Relaxed structures from a DFT study of these cases:
- a full inhibitor layer of acetylacetone (enol) (bound by Hacac + OH* → C5H7O2* + H2O) on amorphous Ta2O5 with 4.7 OH per nm²
- an inhibitor layer of acetylacetone (enol) (bound by Hacac + OH* → C5H7O2* + H2O) on amorphous Ta2O5 with 4.7 OH per nm²

They can include metastable forms and reference structures, such as a clean host or a free molecule. Learned potentials proposed many of the starting structures, and made any amorphous part.

A slab (C15H30O69Ta24), relaxed in r2SCAN+rVV10 with the first 49 atoms held:
138
Lattice="11.1278 0 0 -0.443 11.4116 0 0 0 32.5" pbc="T T F"
H 3.724 9.519 6
H 2.882 7.387 6.176
O 2.842 9.295 6.318
O 2.924 6.495 6.567
H 0.595 9.244 6.573
H 1.854 0.684 7.546
O 0.745 9.534 7.479
H 6.773 5.905 7.679
O 9.882 7.999 7.74
O 7.698 6.181 7.752
O 4.599 10.291 7.785
O 2.536 0.328 8.125
O 4.84 5.154 8.054
Ta 2.679 9.712 8.248
Ta 3.183 6.081 8.387
O 7.596 0.341 8.471
O 9.711 10.951 8.577
H 5.228 4.593 8.747
O 1.61 5.16 8.701
O 10.525 2.332 8.774
O 10.202 5.142 8.752
Ta 9.133 6.652 8.841
O 3.209 7.957 8.753
Ta 5.841 0.005 9.033
O 1.934 2.64 8.963
Ta 10.502 9.309 9.037
O 4.866 1.625 9.154
Ta 9.224 1.087 9.33
Ta 0.371 3.85 9.551
O 7.918 2.576 9.663
O 1.227 9.525 9.707
Ta 3.028 1.444 9.814
O 8.508 8.423 9.819
O 3.427 10.754 9.916
O -0.254 7.551 10.129
O 3.652 5.793 10.381
O 8.093 5.995 10.474
O 5.946 4.169 10.618
O 5.814 10.594 10.649
Ta 7.89 4.029 10.814
O 9.86 3.814 10.904
O 9.649 0.663 11.041
O 5.704 8.032 10.97
O 10.435 9.963 11.014
O 1.763 1.004 11.234
O 3.557 2.826 11.165
O 1.224 3.877 11.188
Ta 7.494 7.897 11.373
O 2.809 8.551 11.393
Ta 4.34 4.613 11.55
Ta 0.814 8.446 11.563
Ta 4.32 9.605 11.622
Ta 0.237 0.005 12.214
O -0.064 2.022 12.542
O 7.711 9.384 12.515
O 7.983 3.518 12.57
O 1.378 6.789 12.565
Ta 1.959 2.691 12.699
O 1.015 9.982 12.692
O 3.737 11.086 12.682
O 10.327 8.046 12.796
O 5.386 5.529 12.874
Ta 10.013 3.568 12.986
O 2.944 4.585 12.975
O 9.95 5.417 13.006
O 7.734 6.829 13.034
O 4.799 8.809 13.319
O 3.629 2.248 13.592
O 1.623 0.867 13.689
O 9.777 11.019 13.701
O 0.764 3.918 13.784
Ta 1.762 5.771 14.061
Ta 9.679 6.968 14.144
Ta 8.246 10.139 14.201
O 7.422 0.113 14.255
Ta 3.437 0.473 14.312
Ta 6.551 5.859 14.318
O 9.303 3.119 14.706
O 2.981 7.047 14.792
O 0.174 6.478 15.02
O 8.761 8.462 15.026
O 3.047 9.997 15.009
O 6.431 4.117 15.087
Ta 4.187 8.516 15.077
O 8.365 5.692 15.229
O 5.06 0.772 15.417
O 5.636 7.011 15.376
O 2.421 4.409 15.673
O 5.921 9.589 15.656
O 2.552 1.288 16.016
Ta 8.08 3.756 15.997
Ta 6.735 0.348 16.086
O 8.232 10.804 16.202
H 6.258 9.093 16.415
O 7.495 2.045 16.54
C 2.996 4.266 16.793
H 1.373 7.905 16.794
H 1.459 9.643 16.86
H 8.508 10.223 16.916
H 4.472 5.757 17.069
O 3.923 8.526 17.126
C 2.955 1.717 17.151
O 9.672 4.152 17.204
H 2.834 6.327 17.278
C 3.188 3.05 17.485
C 3.495 5.494 17.484
H 0.677 5.677 17.462
C 1.572 8.741 17.469
O 7.146 4.676 17.649
O 5.927 11.181 17.83
H 3.446 11.349 17.814
C 2.976 8.694 17.993
C 9.92 5.053 18.092
C 3.176 0.669 18.196
H 0.837 8.753 18.272
H 2.233 0.146 18.371
C 0.232 5.275 18.376
H 5.765 10.361 18.362
H 3.603 3.181 18.476
C 7.565 5.48 18.547
H 0.725 4.319 18.566
H 3.602 5.356 18.558
C 8.921 5.762 18.743
H 5.9 6.757 18.778
H 3.55 1.07 19.135
H 0.398 5.965 19.2
C 3.22 8.813 19.347
C 6.52 6.108 19.401
O 5.579 9.108 19.387
H 9.2 6.479 19.502
H 5.874 5.326 19.804
H 2.352 8.835 19.995
C 4.499 8.912 19.975
H 6.942 6.706 20.204
C 4.532 8.741 21.478
H 4.61 7.673 21.707
H 5.407 9.242 21.888
H 3.625 9.11 21.956
